Relaxed structures from a DFT study of the Σ33 (441)[1-10] symmetric tilt grain boundary in bcc W

They can include metastable forms and reference structures, such as a clean host or a free molecule. Learned potentials proposed many of the starting structures, and made any amorphous part.

One form of the boundary (W88), relaxed in r2SCAN:
88
Lattice="4.4816 0 0 2.2408 12.8725 0 0 0 24.8624" pbc="T T T"
W 2.241 8.396 0.183
W 4.482 6.854 0.524
W 2.241 5.303 0.79
W 4.482 3.747 0.994
W 2.241 2.178 1.18
W 4.482 0.615 1.372
W 4.482 11.908 1.673
W 2.241 10.34 2.005
W 4.482 8.795 2.424
W 2.241 7.229 2.768
W 4.482 5.692 3.082
W 2.241 4.126 3.247
W 4.482 2.558 3.35
W 2.241 0.946 3.561
W 2.241 12.268 3.761
W 4.482 10.858 4.252
W 2.241 9.361 4.485
W 4.482 7.597 5.015
W 2.241 5.959 5.447
W 2.241 2.694 5.539
W 4.482 1.104 5.553
W 4.482 4.293 5.552
W 4.482 9.97 6.744
W 2.241 8.38 6.77
W 2.241 11.613 6.809
W 2.241 0.442 7.227
W 4.482 2.302 7.713
W 2.241 3.834 7.884
W 4.482 5.366 8.049
W 2.241 6.736 8.61
W 4.482 8.288 8.797
W 2.241 9.881 8.996
W 4.482 11.442 9.142
W 4.482 0.146 9.422
W 2.241 1.725 9.735
W 4.482 3.34 10.091
W 2.241 4.852 10.416
W 4.482 6.405 10.728
W 2.241 7.958 11.017
W 4.482 9.513 11.2
W 2.241 11.079 11.391
W 4.482 12.647 11.637
W 4.482 1.347 11.925
W 2.241 2.909 12.274
W 4.482 4.476 12.614
W 2.241 6.019 12.956
W 4.482 7.57 13.222
W 2.241 9.126 13.426
W 4.482 10.695 13.611
W 2.241 12.258 13.803
W 2.241 0.965 14.104
W 4.482 2.533 14.437
W 2.241 4.077 14.855
W 4.482 5.643 15.199
W 2.241 7.18 15.514
W 4.482 8.747 15.678
W 2.241 10.314 15.781
W 4.482 11.927 15.992
W 4.482 0.604 16.192
W 2.241 2.014 16.683
W 4.482 3.512 16.916
W 2.241 5.276 17.446
W 4.482 6.914 17.878
W 2.241 8.579 17.983
W 4.482 10.178 17.97
W 2.241 11.769 17.984
W 4.482 1.259 19.24
W 2.241 2.903 19.175
W 4.482 4.492 19.201
W 4.482 12.43 19.658
W 2.241 10.57 20.144
W 4.482 9.039 20.315
W 2.241 7.507 20.481
W 4.482 6.137 21.041
W 2.241 4.585 21.228
W 4.482 2.992 21.427
W 2.241 1.43 21.573
W 2.241 12.727 21.853
W 4.482 11.148 22.167
W 2.241 9.533 22.522
W 4.482 8.02 22.847
W 2.241 6.468 23.159
W 4.482 4.914 23.448
W 2.241 3.359 23.632
W 4.482 1.794 23.822
W 2.241 0.225 24.068
W 2.241 11.526 24.356
W 4.482 9.963 24.705

One form of the boundary (W94), relaxed in r2SCAN:
94
Lattice="4.4816 0 0 2.2408 12.8725 0 0 0 26.5361" pbc="T T T"
W 2.241 12.466 0.189
W 4.482 10.929 0.489
W 2.241 9.397 0.744
W 4.482 7.858 0.97
W 2.241 6.294 1.191
W 4.482 4.72 1.412
W 2.241 3.13 1.72
W 4.482 1.547 2.04
W 2.241 0.003 2.434
W 2.241 11.313 2.762
W 4.482 9.789 3.069
W 2.241 8.228 3.239
W 4.482 6.666 3.352
W 2.241 5.046 3.579
W 4.482 3.488 3.785
W 2.241 2.078 4.271
W 4.482 0.573 4.498
W 4.482 11.686 5.03
W 2.241 6.793 5.545
W 2.241 10.06 5.458
W 4.482 5.211 5.551
W 4.482 8.393 5.554
W 2.241 1.221 6.77
W 2.241 12.52 6.791
W 4.482 2.884 6.858
W 2.241 4.555 7.274
W 4.482 6.364 7.726
W 2.241 7.916 7.884
W 4.482 9.448 8.054
W 2.241 10.837 8.587
W 4.482 12.406 8.805
W 4.482 1.127 9.032
W 2.241 2.68 9.201
W 4.482 4.235 9.492
W 2.241 5.805 9.78
W 4.482 7.413 10.088
W 2.241 8.943 10.384
W 4.482 10.513 10.678
W 2.241 12.092 11.001
W 2.241 0.775 11.238
W 4.482 2.323 11.487
W 2.241 3.856 11.744
W 4.482 5.407 12.004
W 2.241 6.96 12.268
W 4.482 8.551 12.55
W 2.241 10.128 12.84
W 4.482 11.709 13.159
W 4.482 0.406 13.457
W 2.241 1.943 13.757
W 4.482 3.476 14.012
W 2.241 5.014 14.238
W 4.482 6.578 14.459
W 2.241 8.152 14.68
W 4.482 9.743 14.988
W 2.241 11.326 15.309
W 4.482 12.869 15.702
W 4.482 1.559 16.03
W 2.241 3.084 16.337
W 4.482 4.645 16.507
W 2.241 6.206 16.62
W 4.482 7.827 16.847
W 2.241 9.385 17.053
W 4.482 10.794 17.539
W 2.241 12.299 17.766
W 2.241 1.187 18.298
W 4.482 2.812 18.726
W 2.241 4.479 18.822
W 4.482 6.08 18.813
W 2.241 7.661 18.819
W 4.482 11.651 20.039
W 4.482 0.352 20.059
W 2.241 9.988 20.126
W 4.482 8.317 20.542
W 2.241 6.508 20.994
W 4.482 4.956 21.152
W 2.241 3.425 21.322
W 4.482 2.035 21.855
W 2.241 0.466 22.073
W 2.241 11.746 22.3
W 4.482 10.192 22.469
W 2.241 8.637 22.76
W 4.482 7.068 23.048
W 2.241 5.46 23.356
W 4.482 3.929 23.652
W 2.241 2.359 23.947
W 4.482 0.781 24.269
W 4.482 12.098 24.506
W 2.241 10.549 24.756
W 4.482 9.017 25.012
W 2.241 7.466 25.272
W 4.482 5.913 25.536
W 2.241 4.321 25.818
W 4.482 2.745 26.108
W 2.241 1.163 26.427

One form of the boundary (W186), relaxed in r2SCAN:
186
Lattice="8.9633 0 0 2.2408 12.8725 0 0 0 26.1308" pbc="T T T"
W 5.601 9.79 0.237
W 10.084 9.778 0.223
W 3.361 8.222 0.473
W 7.842 8.226 0.468
W 5.601 6.644 0.702
W 10.084 6.642 0.7
W 7.841 5.045 0.936
W 3.362 5.032 0.961
W 1.124 3.471 1.212
W 5.596 3.469 1.209
W 3.36 1.911 1.53
W 7.843 1.911 1.47
W 1.144 0.33 1.819
W 5.577 0.329 1.817
W 5.602 11.685 2.223
W 10.083 11.658 2.162
W 3.367 10.194 2.538
W 7.836 10.193 2.536
W 5.602 8.648 2.702
W 10.082 8.653 2.703
W 3.36 7.079 2.844
W 7.843 7.081 2.837
W 1.122 5.46 3.057
W 5.598 5.459 3.058
W 7.84 3.826 3.41
W 3.36 3.795 3.488
W 1.08 2.218 3.642
W 5.639 2.218 3.64
W 7.841 0.65 3.863
W 3.362 0.643 4.109
W 3.356 12.156 4.723
W 7.847 12.156 4.72
W 5.602 10.566 4.915
W 10.082 10.583 4.928
W 5.604 7.424 5.04
W 10.081 7.425 5.044
W 3.356 9.009 5.001
W 7.847 9.016 5.002
W 3.36 5.901 5.099
W 7.842 5.925 5.103
W 1.04 4.112 5.371
W 5.679 4.112 5.371
W 7.846 1.642 6.135
W 2.006 1.805 6.167
W 4.72 1.804 6.169
W 3.361 4.117 6.886
W 7.84 4.176 6.938
W 1.123 5.897 7.195
W 5.598 5.902 7.194
W 3.362 7.411 7.258
W 7.841 7.42 7.267
W 5.6 9.008 7.307
W 10.084 8.989 7.308
W 3.369 10.556 7.387
W 7.834 10.556 7.388
W 5.602 12.197 7.484
W 10.082 12.079 7.678
W 1.058 0.647 8.24
W 5.662 0.647 8.243
W 3.361 2.218 8.631
W 7.841 2.271 8.684
W 1.13 3.822 8.873
W 5.591 3.823 8.873
W 3.362 5.454 9.235
W 7.841 5.479 9.266
W 5.6 7.077 9.46
W 10.086 7.078 9.459
W 3.362 8.647 9.596
W 7.841 8.654 9.605
W 5.602 10.195 9.762
W 10.083 10.186 9.774
W 3.364 11.686 10.073
W 7.839 11.687 10.077
W 3.361 0.332 10.43
W 7.842 0.35 10.469
W 1.124 1.921 10.782
W 5.598 1.921 10.788
W 3.362 3.473 11.094
W 7.841 3.482 11.103
W 1.123 5.048 11.357
W 5.599 5.046 11.359
W 3.362 6.649 11.597
W 7.842 6.655 11.608
W 5.604 8.231 11.829
W 10.083 8.229 11.831
W 3.362 9.788 12.061
W 7.844 9.791 12.072
W 5.606 11.327 12.344
W 10.081 11.325 12.347
W 1.124 0.006 12.66
W 7.84 12.871 12.671
W 3.364 1.552 13.002
W 7.841 1.553 13.009
W 1.12 3.094 13.288
W 5.603 3.082 13.302
W 3.362 4.646 13.533
W 7.843 4.65 13.538
W 1.12 6.231 13.765
W 5.603 6.229 13.767
W 3.363 7.827 14.002
W 7.842 7.84 14.026
W 5.608 9.403 14.274
W 10.08 9.401 14.277
W 3.361 10.961 14.535
W 7.845 10.962 14.596
W 5.627 12.543 14.882
W 10.06 12.542 14.884
W 1.121 1.214 15.227
W 5.603 1.188 15.289
W 3.368 2.679 15.601
W 7.838 2.678 15.604
W 1.122 4.219 15.768
W 5.602 4.224 15.767
W 3.361 5.791 15.902
W 7.844 5.793 15.909
W 5.606 7.414 16.124
W 10.082 7.412 16.122
W 3.364 9.047 16.475
W 7.844 9.077 16.553
W 5.565 10.654 16.705
W 10.124 10.655 16.708
W 3.363 12.222 16.928
W 7.842 12.23 17.174
W 3.357 0.716 17.785
W 7.849 0.716 17.789
W 1.122 2.289 17.993
W 5.602 2.307 17.981
W 3.357 3.857 18.067
W 7.848 3.863 18.066
W 1.123 5.448 18.11
W 5.6 5.449 18.105
W 3.362 6.947 18.168
W 7.844 6.972 18.165
W 5.525 8.76 18.436
W 10.165 8.76 18.437
W 6.484 11.068 19.234
W 9.198 11.067 19.233
W 3.358 11.23 19.201
W 3.364 8.697 20.003
W 7.843 8.755 19.951
W 3.363 5.453 20.332
W 7.842 5.462 20.323
W 5.606 6.971 20.26
W 10.081 6.975 20.261
W 1.12 3.884 20.373
W 5.604 3.865 20.372
W 5.602 0.676 20.55
W 3.37 2.316 20.453
W 7.835 2.317 20.453
W 1.122 0.793 20.744
W 5.542 12.225 21.308
W 10.146 12.225 21.306
W 3.363 10.601 21.75
W 7.843 10.655 21.696
W 5.613 9.05 21.938
W 10.074 9.051 21.938
W 3.363 7.394 22.331
W 7.842 7.419 22.3
W 1.118 5.795 22.524
W 5.605 5.796 22.525
W 3.363 4.219 22.67
W 7.842 4.225 22.661
W 1.121 2.687 22.839
W 5.602 2.678 22.828
W 3.365 1.185 23.142
W 7.84 1.187 23.138
W 3.362 12.522 23.534
W 7.843 12.54 23.495
W 10.08 10.951 23.847
W 5.606 10.951 23.853
W 3.363 9.391 24.168
W 7.842 9.399 24.16
W 5.605 7.826 24.424
W 10.081 7.824 24.422
W 3.362 6.217 24.674
W 7.842 6.224 24.662
W 1.121 4.643 24.896
W 5.6 4.641 24.895
W 3.36 3.081 25.137
W 7.842 3.084 25.127
W 1.123 1.547 25.412
W 5.598 1.545 25.409
W 3.364 0.002 25.736
W 10.08 12.866 25.726
W 3.363 11.32 26.075
W 7.84 11.321 26.067

One form of the boundary (W88), relaxed in r2SCAN:
88
Lattice="4.4816 0 0 2.2408 12.8725 0 0 0 24.817" pbc="T T T"
W 2.241 8.363 0.174
W 4.482 6.783 0.494
W 2.241 5.208 0.732
W 4.482 3.631 0.929
W 2.241 2.067 1.126
W 4.482 0.525 1.353
W 4.482 11.87 1.663
W 2.241 10.319 1.991
W 4.482 8.754 2.336
W 2.241 7.16 2.645
W 4.482 5.587 2.934
W 2.241 4.019 3.154
W 4.482 2.458 3.326
W 2.241 0.898 3.605
W 2.241 12.233 3.905
W 4.482 10.755 4.222
W 2.241 9.2 4.444
W 4.482 7.557 4.798
W 2.241 5.941 5.189
W 4.482 4.321 5.363
W 2.241 2.736 5.546
W 4.482 1.185 5.723
W 4.482 12.721 6.416
W 2.241 11.227 6.541
W 4.482 9.665 6.647
W 2.241 8.176 6.762
W 4.482 6.166 7.234
W 4.482 2.721 7.647
W 2.241 4.159 7.75
W 2.241 6.653 8.707
W 4.482 8.313 8.866
W 2.241 9.87 8.903
W 4.482 11.481 8.918
W 4.482 0.27 9.061
W 2.241 1.841 9.545
W 4.482 3.427 10.073
W 2.241 4.877 10.493
W 4.482 6.439 10.721
W 2.241 8.048 10.996
W 4.482 9.639 11.131
W 2.241 11.206 11.258
W 4.482 12.759 11.452
W 4.482 1.401 11.801
W 2.241 2.93 12.233
W 4.482 4.51 12.582
W 2.241 6.09 12.902
W 4.482 7.664 13.14
W 2.241 9.241 13.337
W 4.482 10.805 13.534
W 2.241 12.347 13.761
W 2.241 1.003 14.072
W 4.482 2.554 14.399
W 2.241 4.119 14.745
W 4.482 5.712 15.054
W 2.241 7.285 15.342
W 4.482 8.854 15.563
W 2.241 10.414 15.735
W 4.482 11.974 16.013
W 4.482 0.64 16.314
W 2.241 2.117 16.631
W 4.482 3.673 16.853
W 2.241 5.316 17.206
W 4.482 6.932 17.598
W 2.241 8.552 17.772
W 4.482 10.137 17.955
W 2.241 11.687 18.131
W 2.241 0.151 18.825
W 4.482 1.646 18.95
W 2.241 3.207 19.055
W 4.482 4.696 19.171
W 2.241 6.706 19.643
W 2.241 10.152 20.055
W 4.482 8.714 20.158
W 4.482 6.22 21.116
W 2.241 1.391 21.327
W 4.482 3.002 21.311
W 2.241 4.56 21.274
W 2.241 12.602 21.47
W 4.482 11.031 21.953
W 2.241 9.446 22.481
W 4.482 7.995 22.901
W 2.241 6.434 23.13
W 4.482 4.825 23.405
W 2.241 3.234 23.54
W 4.482 1.667 23.667
W 2.241 0.114 23.86
W 2.241 11.471 24.21
W 4.482 9.942 24.642

One form of the boundary (W182), relaxed in r2SCAN:
182
Lattice="8.9633 0 0 -2.2408 12.8725 0 0 0 25.7216" pbc="T T T"
W 6.723 9.475 0.048
W 2.241 9.466 0.053
W -0.001 7.917 0.253
W 4.483 7.921 0.254
W 2.236 6.357 0.477
W 6.727 6.36 0.474
W 0 4.785 0.787
W 4.482 4.795 0.791
W 2.234 3.216 1.117
W 6.729 3.216 1.115
W 4.482 1.71 1.419
W 0.001 1.655 1.504
W 2.224 0.08 1.805
W 6.741 0.08 1.804
W 2.241 11.404 2.088
W 6.723 11.404 2.092
W -0.001 9.843 2.33
W 4.483 9.846 2.33
W 6.723 8.287 2.448
W 2.241 8.283 2.457
W -0.001 6.681 2.674
W 4.484 6.69 2.668
W 2.234 5.128 2.886
W 6.73 5.125 2.88
W 0 3.72 3.398
W 4.482 3.75 3.423
W 2.221 2.209 3.6
W 6.742 2.208 3.6
W 4.483 0.693 3.759
W 0.001 0.464 4.061
W -0.078 11.683 4.387
W 4.56 11.683 4.388
W 2.242 10.053 4.649
W 2.248 6.828 4.677
W 6.717 6.817 4.67
W 0.006 8.395 4.689
W 4.477 8.399 4.687
W 6.723 10.014 4.672
W 2.248 1.175 5.924
W 6.717 1.175 5.924
W 0.002 2.728 5.895
W 4.481 2.754 5.907
W 2.241 12.474 5.931
W 2.245 4.43 5.999
W 6.72 4.428 5.999
W -0.004 6.065 6.402
W 4.488 6.069 6.407
W 2.242 7.859 6.92
W 6.723 7.88 6.893
W -0.023 9.399 7.108
W 4.505 9.399 7.108
W 6.723 10.963 7.264
W 2.241 10.747 7.638
W -0.009 12.33 7.818
W 4.491 12.329 7.818
W 0.001 1.04 7.982
W 4.482 1.058 8.106
W 2.238 2.618 8.195
W 6.726 2.618 8.195
W -0.002 4.183 8.344
W 4.484 4.174 8.362
W 2.242 5.718 8.642
W 6.723 5.726 8.636
W -0.01 7.292 8.948
W 4.492 7.293 8.951
W 6.722 8.907 9.29
W 2.241 8.835 9.362
W -0.025 10.43 9.649
W 4.506 10.43 9.651
W 6.723 12 9.929
W 2.24 12.006 10.003
W 2.232 0.693 10.236
W 6.731 0.693 10.236
W 0 2.241 10.428
W 4.482 2.258 10.457
W 2.235 3.791 10.645
W 6.727 3.794 10.647
W -0.002 5.334 10.881
W 4.484 5.337 10.882
W 2.24 6.886 11.181
W 6.723 6.911 11.163
W -0.009 8.466 11.473
W 4.491 8.465 11.475
W 2.241 10.032 11.816
W 6.722 10.052 11.822
W -0.01 11.615 12.132
W 4.491 11.614 12.132
W -0.001 0.304 12.431
W 4.481 0.309 12.442
W 2.236 1.861 12.69
W 6.727 1.862 12.69
W -0.001 3.397 12.909
W 4.481 3.407 12.914
W 2.24 4.951 13.115
W 6.723 4.956 13.114
W -0.005 6.513 13.335
W 4.486 6.515 13.337
W 6.723 8.088 13.648
W 2.24 8.077 13.652
W -0.007 9.656 13.975
W 4.488 9.656 13.978
W 2.241 11.162 14.28
W 6.722 11.218 14.365
W -0.019 12.792 14.665
W 4.499 12.793 14.666
W 4.482 1.468 14.949
W -0.001 1.468 14.953
W 2.239 3.026 15.19
W 6.723 3.029 15.191
W 0 4.586 15.309
W 4.481 4.59 15.318
W 2.238 6.183 15.529
W 6.724 6.191 15.535
W -0.007 7.748 15.741
W 4.489 7.744 15.747
W 2.241 9.123 16.283
W 6.722 9.153 16.259
W -0.02 10.664 16.461
W 4.501 10.663 16.461
W 2.239 12.18 16.619
W 6.721 12.408 16.922
W 2.162 1.189 17.249
W 6.8 1.19 17.248
W 4.48 2.82 17.51
W 0 2.858 17.533
W 2.245 4.473 17.548
W 6.716 4.477 17.549
W 4.474 6.045 17.538
W 0.005 6.055 17.531
W 4.481 0.399 18.792
W 2.242 10.119 18.768
W 6.72 10.144 18.756
W 0.005 11.698 18.785
W 4.474 11.697 18.785
W 0.003 8.445 18.86
W 4.477 8.443 18.86
W 2.235 6.803 19.268
W 6.726 6.807 19.263
W -0.001 4.992 19.754
W 4.48 5.013 19.781
W 2.217 3.474 19.969
W 6.746 3.474 19.969
W 0 1.909 20.125
W 4.482 2.125 20.499
W 2.231 0.544 20.679
W 6.732 0.542 20.679
W 6.721 11.833 20.843
W 2.241 11.815 20.967
W -0.003 10.255 21.056
W 4.484 10.255 21.055
W 2.238 8.699 21.223
W 6.725 8.689 21.205
W -0.001 7.147 21.497
W 4.481 7.155 21.503
W 2.231 5.579 21.812
W 6.732 5.58 21.808
W 0 3.965 22.15
W 4.481 4.037 22.223
W 2.217 2.443 22.512
W 6.747 2.442 22.51
W 0 0.873 22.79
W 4.482 0.866 22.864
W -0.009 12.179 23.097
W 4.491 12.18 23.097
W 2.24 10.614 23.318
W 6.723 10.632 23.289
W -0.005 9.078 23.507
W 4.487 9.082 23.506
W 2.238 7.536 23.743
W 6.725 7.538 23.741
W -0.001 5.962 24.024
W 4.482 5.986 24.042
W 2.231 4.407 24.336
W 6.731 4.406 24.334
W 0 2.821 24.682
W 4.482 2.841 24.677
W 2.231 1.258 24.993
W 6.732 1.258 24.993
W 2.241 12.563 25.303
W 6.723 12.569 25.292
W -0.005 11.01 25.551
W 4.486 11.011 25.551

The cleaved cell (W88), relaxed in r2SCAN:
88
Lattice="4.4816 0 0 2.2408 12.8725 0 0 0 37.8624" pbc="T T F"
W 4.482 2.333 6.998
W 2.241 3.796 7.217
W 4.482 5.329 7.494
W 2.241 6.824 7.733
W 4.482 8.352 8.004
W 2.241 9.888 8.24
W 4.482 11.45 8.473
W 4.482 0.168 8.671
W 2.241 1.711 8.883
W 4.482 3.323 9.289
W 2.241 4.865 9.595
W 4.482 6.429 9.901
W 2.241 7.957 10.155
W 4.482 9.517 10.383
W 2.241 11.064 10.599
W 4.482 12.641 10.829
W 4.482 1.337 11.115
W 2.241 2.914 11.464
W 4.482 4.488 11.826
W 2.241 6.029 12.152
W 4.482 7.573 12.411
W 2.241 9.123 12.616
W 4.482 10.692 12.81
W 2.241 12.263 13.002
W 2.241 0.971 13.297
W 4.482 2.546 13.632
W 2.241 4.078 14.056
W 4.482 5.647 14.4
W 2.241 7.176 14.706
W 4.482 8.743 14.871
W 2.241 10.311 14.97
W 4.482 11.929 15.179
W 4.482 0.608 15.372
W 2.241 2.01 15.874
W 4.482 3.501 16.11
W 2.241 5.291 16.653
W 4.482 6.936 17.082
W 2.241 8.601 17.176
W 4.482 10.197 17.164
W 2.241 11.781 17.163
W 2.241 2.891 18.373
W 4.482 4.486 18.391
W 4.482 1.238 18.451
W 4.482 12.419 18.874
W 2.241 10.608 19.34
W 4.482 9.068 19.504
W 2.241 7.536 19.666
W 4.482 6.157 20.203
W 2.241 4.598 20.399
W 4.482 3 20.617
W 2.241 1.442 20.779
W 2.241 12.746 21.079
W 4.482 11.17 21.381
W 2.241 9.559 21.713
W 4.482 8.038 22.016
W 2.241 6.479 22.308
W 4.482 4.91 22.603
W 2.241 3.345 22.814
W 4.482 1.784 23.039
W 2.241 0.238 23.307
W 2.241 11.552 23.592
W 4.482 9.997 23.895
W 2.241 8.438 24.205
W 4.482 6.878 24.508
W 2.241 5.311 24.769
W 4.482 3.742 25.019
W 2.241 2.186 25.265
W 4.482 0.633 25.52
W 4.482 11.943 25.788
W 2.241 10.387 26.078
W 4.482 8.81 26.412
W 2.241 7.243 26.712
W 4.482 5.684 26.995
W 2.241 4.127 27.235
W 4.482 2.584 27.488
W 2.241 1.021 27.751
W 2.241 12.352 28.012
W 4.482 10.778 28.302
W 2.241 9.228 28.59
W 4.482 7.619 28.963
W 2.241 6.081 29.164
W 4.482 4.5 29.374
W 2.241 2.939 29.623
W 4.482 1.405 29.89
W 4.482 12.737 30.166
W 2.241 11.238 30.401
W 4.482 9.693 30.664
W 2.241 8.229 30.865

The cleaved cell (W88), relaxed in r2SCAN:
88
Lattice="4.4816 0 0 2.2408 12.8725 0 0 0 37.8624" pbc="T T F"
W 2.241 8.881 7.002
W 4.482 10.348 7.196
W 2.241 11.908 7.441
W 2.241 0.547 7.682
W 4.482 2.106 7.963
W 2.241 3.652 8.253
W 4.482 5.209 8.525
W 2.241 6.775 8.742
W 4.482 8.305 8.93
W 2.241 9.9 9.275
W 4.482 11.455 9.539
W 4.482 0.164 9.814
W 2.241 1.721 10.082
W 4.482 3.289 10.378
W 2.241 4.83 10.667
W 4.482 6.373 10.936
W 2.241 7.915 11.207
W 4.482 9.468 11.471
W 2.241 11.046 11.746
W 4.482 12.629 12.004
W 4.482 1.343 12.269
W 2.241 2.912 12.585
W 4.482 4.473 12.895
W 2.241 6.011 13.209
W 4.482 7.548 13.472
W 2.241 9.09 13.702
W 4.482 10.655 13.92
W 2.241 12.231 14.127
W 2.241 0.943 14.423
W 4.482 2.519 14.739
W 2.241 4.062 15.134
W 4.482 5.625 15.472
W 2.241 7.153 15.784
W 4.482 8.715 15.958
W 2.241 10.283 16.071
W 4.482 11.908 16.287
W 4.482 0.592 16.503
W 2.241 2.007 16.976
W 4.482 3.509 17.202
W 2.241 5.265 17.741
W 4.482 6.892 18.168
W 2.241 8.559 18.266
W 4.482 10.155 18.261
W 2.241 11.735 18.268
W 4.482 1.211 19.549
W 2.241 2.865 19.467
W 4.482 4.448 19.492
W 4.482 12.399 19.968
W 2.241 10.581 20.444
W 4.482 9.039 20.602
W 2.241 7.506 20.76
W 4.482 6.123 21.3
W 2.241 4.556 21.509
W 4.482 2.954 21.72
W 2.241 1.393 21.888
W 2.241 12.701 22.188
W 4.482 11.133 22.49
W 2.241 9.527 22.813
W 4.482 8.006 23.11
W 2.241 6.443 23.399
W 4.482 4.873 23.696
W 2.241 3.307 23.908
W 4.482 1.754 24.148
W 2.241 0.209 24.424
W 2.241 11.525 24.706
W 4.482 9.973 24.999
W 2.241 8.408 25.295
W 4.482 6.844 25.579
W 2.241 5.267 25.84
W 4.482 3.693 26.1
W 2.241 2.122 26.388
W 4.482 0.566 26.666
W 4.482 11.889 26.951
W 2.241 10.34 27.216
W 4.482 8.794 27.501
W 2.241 7.226 27.777
W 4.482 5.674 28.043
W 2.241 4.097 28.316
W 4.482 2.545 28.585
W 2.241 0.951 28.936
W 2.241 12.289 29.134
W 4.482 10.72 29.353
W 2.241 9.158 29.623
W 4.482 7.615 29.898
W 2.241 6.056 30.184
W 4.482 4.551 30.415
W 2.241 2.994 30.665
W 4.482 1.529 30.861
